Relaxed structures: MgTiGa2

One point defect at a time was put into MgTiGa2: Ti vacancy; Ti-on-Ga antisite. The perfect cell has 32 atoms. Its lattice was held, and the atoms relaxed.

MgTiGa2 (P4/mmm), relaxed in r2SCAN+SOC:
{"group": "P4/mmm", "cell": {"a": 4.077, "c": 3.892}, "sites": [["Ga", "2e", 0, 0.5, 0.5], ["Mg", "1a", 0, 0, 0], ["Ti", "1c", 0.5, 0.5, 0]]}

A neutral Ti vacancy in MgTiGa2 (P4/mmm), 32-atom cell, relaxed in r2SCAN:
{"group": "I4/mmm", "cell": {"a": 8.155, "c": 15.565}, "sites": [["Ga", "16n", 0, 0.2497, 0.1283], ["Ga", "16n", 0, 0.2529, 0.3774], ["Mg", "8f", 0.25, 0.25, 0.25], ["Mg", "8h", 0.2315, 0.2315, 0], ["Ti", "2b", 0, 0, 0.5], ["Ti", "4c", 0, 0.5, 0], ["Ti", "4d", 0, 0.5, 0.25], ["Ti", "4e", 0, 0, 0.2544]]}

A neutral Ti vacancy in MgTiGa2 (P4/mmm), 32-atom cell, relaxed in PBEsol:
{"group": "I4/mmm", "cell": {"a": 8.116, "c": 15.484}, "sites": [["Ga", "16n", 0, 0.2493, 0.3719], ["Ga", "16n", 0, 0.2526, 0.1226], ["Mg", "8f", 0.25, 0.25, 0.25], ["Mg", "8h", 0.2324, 0.2324, 0.5], ["Ti", "2a", 0, 0, 0], ["Ti", "4c", 0, 0.5, 0], ["Ti", "4d", 0, 0.5, 0.25], ["Ti", "4e", 0, 0, 0.2456]]}

A neutral Ti vacancy in MgTiGa2 (P4/mmm), 32-atom cell, relaxed in r2SCAN+SOC:
{"group": "I4/mmm", "cell": {"a": 8.154, "c": 15.566}, "sites": [["Ga", "16n", 0, 0.2497, 0.3717], ["Ga", "16n", 0, 0.2529, 0.1226], ["Mg", "8f", 0.25, 0.25, 0.25], ["Mg", "8h", 0.2316, 0.2316, 0.5], ["Ti", "2a", 0, 0, 0], ["Ti", "4c", 0, 0.5, 0], ["Ti", "4d", 0, 0.5, 0.25], ["Ti", "4e", 0, 0, 0.2456]]}

A neutral Ti-on-Ga antisite in MgTiGa2 (P4/mmm), 32-atom cell, relaxed in r2SCAN:
{"group": "Immm", "cell": {"a": 8.155, "b": 8.155, "c": 15.565}, "sites": [["Ga", "2b", 0, 0.5, 0.5], ["Ga", "2c", 0, 0, 0.5], ["Ga", "2d", 0, 0.5, 0], ["Ga", "4i", 0, 0, 0.2484], ["Ga", "4j", 0, 0.5, 0.2497], ["Ga", "8k", 0.25, 0.25, 0.25], ["Ga", "8n", 0.2422, 0.2396, 0], ["Mg", "8m", 0.2476, 0.5, 0.3734], ["Mg", "8m", 0.2493, 0, 0.3766], ["Ti", "2a", 0, 0, 0], ["Ti", "8l", 0, 0.2456, 0.3739], ["Ti", "8l", 0, 0.2537, 0.127]]}

A neutral Ti-on-Ga antisite in MgTiGa2 (P4/mmm), 32-atom cell, relaxed in PBEsol:
{"group": "Immm", "cell": {"a": 8.116, "b": 8.116, "c": 15.484}, "sites": [["Ga", "2b", 0, 0.5, 0.5], ["Ga", "2c", 0, 0, 0.5], ["Ga", "2d", 0, 0.5, 0], ["Ga", "4i", 0, 0, 0.2485], ["Ga", "4j", 0, 0.5, 0.2498], ["Ga", "8k", 0.25, 0.25, 0.25], ["Ga", "8n", 0.2423, 0.2398, 0], ["Mg", "8m", 0.2477, 0.5, 0.3735], ["Mg", "8m", 0.2497, 0, 0.3766], ["Ti", "2a", 0, 0, 0], ["Ti", "8l", 0, 0.2454, 0.374], ["Ti", "8l", 0, 0.2533, 0.1269]]}

A neutral Ti-on-Ga antisite in MgTiGa2 (P4/mmm), 32-atom cell, relaxed in r2SCAN+SOC:
{"group": "Immm", "cell": {"a": 8.154, "b": 8.154, "c": 15.566}, "sites": [["Ga", "2b", 0, 0.5, 0.5], ["Ga", "2c", 0, 0, 0.5], ["Ga", "2d", 0, 0.5, 0], ["Ga", "4i", 0, 0, 0.2484], ["Ga", "4j", 0, 0.5, 0.2497], ["Ga", "8k", 0.25, 0.25, 0.25], ["Ga", "8n", 0.2421, 0.2396, 0], ["Mg", "8m", 0.2476, 0.5, 0.3734], ["Mg", "8m", 0.2493, 0, 0.3766], ["Ti", "2a", 0, 0, 0], ["Ti", "8l", 0, 0.2456, 0.3739], ["Ti", "8l", 0, 0.2537, 0.1271]]}
